Relaxed structures from a DFT study of CH3C(CH)CH2 adsorbed on W(110)

They can include metastable forms and reference structures, such as a clean host or a free molecule. Learned potentials proposed many of the starting structures, and made any amorphous part.

A slab (C4H6W64), relaxed in rev-vdW-DF2 with the first 32 atoms held:
74
Lattice="10.9878 0 0 -3.6626 10.3594 0 0 0 25" pbc="T T F"
W 0 0 6
W 2.747 0 6
W 5.494 0 6
W 8.241 0 6
W -0.916 2.59 6
W 1.831 2.59 6
W 4.578 2.59 6
W 7.325 2.59 6
W -1.831 5.18 6
W 0.916 5.18 6
W 3.663 5.18 6
W 6.41 5.18 6
W -2.747 7.769 6
W 0 7.769 6
W 2.747 7.769 6
W 5.494 7.769 6
W 0.916 1.295 8.243
W 3.663 1.295 8.243
W 6.41 1.295 8.243
W 9.156 1.295 8.243
W 0 3.885 8.243
W 2.747 3.885 8.243
W 5.494 3.885 8.243
W 8.241 3.885 8.243
W -0.916 6.475 8.243
W 1.831 6.475 8.243
W 4.578 6.475 8.243
W 7.325 6.475 8.243
W -1.831 9.064 8.243
W 0.916 9.064 8.243
W 3.663 9.064 8.243
W 6.41 9.064 8.243
W -0.001 0.001 10.488
W 2.748 0.005 10.487
W 5.485 0.003 10.492
W 8.24 0.003 10.496
W 1.826 2.599 10.494
W 4.574 2.591 10.491
W 7.315 2.587 10.494
W 10.059 2.582 10.473
W 0.897 5.184 10.492
W 3.659 5.18 10.493
W 6.406 5.178 10.484
W 9.144 5.17 10.476
W -2.742 7.763 10.495
W 0.007 7.764 10.508
W 2.757 7.787 10.466
W 5.495 7.766 10.487
W 0.911 1.3 12.649
W 9.152 1.313 12.649
W 3.668 9.059 12.64
W 3.648 1.293 12.667
W 6.397 1.289 12.658
W 0.001 3.924 12.681
W 2.785 3.859 12.674
W 5.496 3.889 12.663
W 8.252 3.914 12.65
W -0.97 6.526 12.733
W 1.886 6.458 12.704
W 4.591 6.475 12.657
W 7.316 6.483 12.664
W -1.874 9.107 12.655
W 0.903 9.063 12.681
W 6.397 9.073 12.663
C 0.418 7.126 14.28
C 1.402 4.843 14.387
H 0.36 4.363 14.623
H 0.383 8.121 14.8
H 2.166 4.224 14.92
C 1.42 6.252 14.858
H 3.223 6.09 16.041
C 2.272 6.644 16.033
H 2.5 7.719 16.007
H 1.742 6.426 16.977

A slab (C4H6W64), relaxed in rev-vdW-DF2 with the first 32 atoms held:
74
Lattice="10.9878 0 0 -3.6626 10.3594 0 0 0 25" pbc="T T F"
W 0 0 6
W 2.747 0 6
W 5.494 0 6
W 8.241 0 6
W -0.916 2.59 6
W 1.831 2.59 6
W 4.578 2.59 6
W 7.325 2.59 6
W -1.831 5.18 6
W 0.916 5.18 6
W 3.663 5.18 6
W 6.41 5.18 6
W -2.747 7.769 6
W 0 7.769 6
W 2.747 7.769 6
W 5.494 7.769 6
W 0.916 1.295 8.243
W 3.663 1.295 8.243
W 6.41 1.295 8.243
W 9.156 1.295 8.243
W 0 3.885 8.243
W 2.747 3.885 8.243
W 5.494 3.885 8.243
W 8.241 3.885 8.243
W -0.916 6.475 8.243
W 1.831 6.475 8.243
W 4.578 6.475 8.243
W 7.325 6.475 8.243
W -1.831 9.064 8.243
W 0.916 9.064 8.243
W 3.663 9.064 8.243
W 6.41 9.064 8.243
W 0.004 0.022 10.468
W 2.742 0.001 10.489
W 5.497 0.002 10.486
W 8.249 0.004 10.495
W -0.917 2.591 10.492
W 1.833 2.595 10.496
W 4.58 2.591 10.49
W 7.325 2.592 10.485
W -1.829 5.179 10.483
W 0.911 5.185 10.494
W 3.654 5.171 10.472
W 6.397 5.188 10.496
W -0.004 7.769 10.48
W 2.756 7.76 10.496
W 5.494 7.78 10.497
W 8.234 7.781 10.492
W 0.894 1.284 12.649
W 2.755 3.89 12.645
W 0.875 9.077 12.647
W 3.651 1.301 12.661
W 6.396 1.299 12.662
W 9.148 1.281 12.659
W 0 3.888 12.66
W 5.493 3.879 12.655
W 8.245 3.88 12.659
W 7.399 6.428 12.66
W -0.907 6.482 12.666
W 1.81 6.477 12.654
W 4.594 6.486 12.749
W 6.4 9.049 12.726
W -1.833 9.064 12.652
W 3.582 9.099 12.684
C 6.12 7.476 14.204
H 7.035 6.933 14.645
C 3.704 7.65 14.569
H 3.775 8.8 14.682
C 4.955 6.999 14.917
H 2.817 7.315 15.127
H 5.868 5.304 15.9
C 5.038 6.011 16.047
H 4.105 5.435 16.136
H 5.202 6.544 17

A slab (C4H6W64), relaxed in rev-vdW-DF2 with the first 32 atoms held:
74
Lattice="10.9878 0 0 -3.6626 10.3594 0 0 0 25" pbc="T T F"
W 0 0 6
W 2.747 0 6
W 5.494 0 6
W 8.241 0 6
W -0.916 2.59 6
W 1.831 2.59 6
W 4.578 2.59 6
W 7.325 2.59 6
W -1.831 5.18 6
W 0.916 5.18 6
W 3.663 5.18 6
W 6.41 5.18 6
W -2.747 7.769 6
W 0 7.769 6
W 2.747 7.769 6
W 5.494 7.769 6
W 0.916 1.295 8.243
W 3.663 1.295 8.243
W 6.41 1.295 8.243
W 9.156 1.295 8.243
W 0 3.885 8.243
W 2.747 3.885 8.243
W 5.494 3.885 8.243
W 8.241 3.885 8.243
W -0.916 6.475 8.243
W 1.831 6.475 8.243
W 4.578 6.475 8.243
W 7.325 6.475 8.243
W -1.831 9.064 8.243
W 0.916 9.064 8.243
W 3.663 9.064 8.243
W 6.41 9.064 8.243
W 2.744 0.006 10.485
W 5.499 0 10.498
W 8.243 -0.001 10.491
W 1.828 2.59 10.487
W 4.577 2.587 10.495
W 7.328 2.58 10.488
W 10.069 2.588 10.496
W 0.909 5.186 10.497
W 3.665 5.178 10.481
W 6.406 5.171 10.483
W 9.151 5.175 10.494
W -2.729 7.762 10.503
W 0.011 7.783 10.477
W 2.753 7.766 10.479
W 5.496 7.771 10.48
W -3.655 10.356 10.488
W 5.486 3.878 12.641
W 0.951 9.062 12.633
W 0.92 1.273 12.664
W 3.664 1.286 12.651
W 6.418 1.301 12.661
W 9.16 1.309 12.661
W 0.065 3.841 12.659
W 2.754 3.88 12.662
W 8.28 3.903 12.692
W 1.849 6.465 12.656
W 4.57 6.466 12.653
W 7.267 6.479 12.678
W -1.872 9.033 12.7
W 3.674 9.059 12.657
W 6.408 9.054 12.656
W -0.847 6.473 12.752
C 8.519 5.688 14.217
C -1.244 7.826 14.629
H 8.418 4.648 14.688
H -2.201 8.454 14.71
C -1.453 6.412 14.942
H -0.432 8.277 15.211
H -0.567 4.694 15.914
C -0.681 5.777 16.069
H 0.32 6.221 16.167
H -1.216 5.932 17.023
